Relaxed structures from a DFT study of a free-standing (001) film of 6 cation layers cut from tetragonal (P42/nmc) ZrO2; indexed on a 3.6 × 3.6 × 5.2 Å cell, with 1 × (3 O replaced by 2 N) on each face per 26 Å² cell

They can include metastable forms, forms that only their symmetry keeps from distorting, and reference structures, such as a clean host or a free molecule. Many lattices were held, and may come from another functional. Learned potentials proposed many of the starting structures, and made any amorphous part.

A film (4 N, 18 O and 12 Zr atoms), relaxed in r2SCAN+rVV10:
34
Lattice="5.0837 0 0 0 5.0837 0 0 0 29.2" pbc="T T F"
O 3.873 1.296 6.992
O 1.361 3.857 7.612
Zr 5.051 2.48 8.143
Zr 2.735 0.15 8.184
N 1.352 1.346 9.312
N 3.916 3.842 9.347
O 3.923 1.318 9.508
Zr 2.616 2.457 10.599
Zr 5.002 0.081 10.697
O 1.604 4.108 11.245
O 3.725 1.289 11.928
O 1.187 1.384 12.139
O 4.063 3.881 12.295
Zr 2.41 5.047 13.083
Zr 4.92 2.361 13.422
O 1.53 3.472 14.055
O 3.658 0.996 14.421
O 1.124 1.02 14.758
O 4.032 3.491 15.045
Zr 2.41 2.343 15.757
Zr 4.915 5.054 16.036
O 3.839 1.438 16.902
O 1.326 3.737 16.906
O 1.275 1.174 17.382
O 3.911 4.036 17.732
Zr 0.086 2.55 18.388
Zr 2.346 4.983 18.649
N 3.779 1.422 19.541
N 1.008 3.792 19.776
O 1.271 1.249 20.036
O 3.377 4.148 20.537
Zr 4.853 0.274 20.879
Zr 2.652 2.401 20.893
O 3.859 1.451 22.208

A film (4 N, 18 O and 12 Zr atoms), relaxed in r2SCAN+rVV10:
34
Lattice="5.0837 0 0 0 5.0837 0 0 0 29.3" pbc="T T F"
N 0.912 1.126 7.017
Zr 2.115 0.222 8.274
Zr 0.032 2.364 8.269
O 3.38 1.65 8.809
O 1.184 3.771 9.206
N 1.016 1.267 9.705
O 3.705 4.002 9.663
Zr 2.448 2.56 10.639
Zr 5.052 4.962 10.861
O 3.626 1.168 11.547
O 1.379 3.868 11.891
O 1.191 1.337 12.296
O 3.918 3.776 12.449
Zr 2.611 0.187 13.235
Zr 0.228 2.701 13.524
O 4.203 1.045 14.209
O 1.569 3.972 14.521
O 1.602 1.432 14.839
O 4.214 3.545 15.257
Zr 0.227 0.179 15.854
Zr 2.614 2.689 16.196
O 3.772 1.019 16.969
O 1.203 3.92 17.145
O 1.283 1.38 17.343
O 3.551 3.483 18.045
Zr 2.504 0.098 18.574
Zr 0.128 2.488 18.685
O 1.269 1.174 19.765
N 3.828 1.181 19.929
N 1.235 3.747 19.97
Zr 0.103 0.049 21.135
Zr 2.436 2.364 21.091
O 3.811 3.739 21.667
O 1.287 1.23 22.283

A film (4 N, 18 O and 12 Zr atoms), relaxed in r2SCAN+rVV10:
34
Lattice="5.0837 0 0 0 5.0837 0 0 0 29.2" pbc="T T F"
O 1.268 1.268 7.025
Zr 2.326 0.167 8.348
Zr 0.209 2.366 8.349
O 3.812 1.262 9.09
N 1.267 3.809 9.129
O 3.809 3.805 9.493
N 1.269 1.267 9.703
Zr 2.547 2.613 10.703
Zr 5.067 5.004 10.694
O 3.82 1.275 11.692
O 1.269 3.817 11.788
O 3.81 3.814 12.211
O 1.28 1.28 12.307
Zr 2.535 0.003 13.302
Zr 0.002 2.536 13.299
O 3.809 1.273 14.318
O 1.268 3.813 14.363
O 3.809 3.812 14.837
O 1.265 1.27 14.882
Zr 5.079 0.001 15.901
Zr 2.546 2.534 15.898
O 3.79 1.247 16.893
O 1.272 3.81 16.99
O 3.813 3.798 17.413
O 1.256 1.265 17.508
Zr 0.023 2.626 18.515
Zr 2.543 5.017 18.491
N 3.811 1.28 19.497
O 1.277 3.834 19.708
O 1.265 1.297 20.11
N 3.82 3.821 20.071
Zr 4.874 0.183 20.851
Zr 2.758 2.382 20.852
O 3.813 1.279 22.175

A film (4 N, 18 O and 12 Zr atoms), relaxed in r2SCAN+rVV10:
34
Lattice="5.0837 0 0 0 5.0837 0 0 0 29.1" pbc="T T F"
O 1.275 3.808 6.982
O 3.839 1.303 7.594
Zr 2.472 4.982 8.125
Zr 0.133 2.672 8.173
N 1.341 1.281 9.274
N 3.831 3.864 9.337
O 1.308 3.851 9.509
Zr 2.447 2.52 10.563
Zr 0.077 4.93 10.697
O 4.149 1.587 11.198
O 1.331 3.638 11.938
O 1.41 1.097 12.065
O 3.945 4.078 12.342
Zr 0 2.33 13.049
Zr 2.354 4.864 13.413
O 3.394 1.596 13.951
O 0.96 3.603 14.46
O 0.96 1.061 14.64
O 3.394 4.138 15.149
Zr 2.354 2.322 15.687
Zr 0 4.872 16.051
O 3.945 1.536 16.758
O 1.41 3.639 17.035
O 1.331 1.096 17.162
O 4.149 4.129 17.902
Zr 0.077 2.388 18.403
Zr 2.447 5.062 18.537
O 1.308 1.31 19.591
N 3.831 1.322 19.763
N 1.341 3.823 19.826
Zr 0.133 0.13 20.927
Zr 2.472 2.44 20.975
O 3.839 3.845 21.506
O 1.276 1.266 22.118
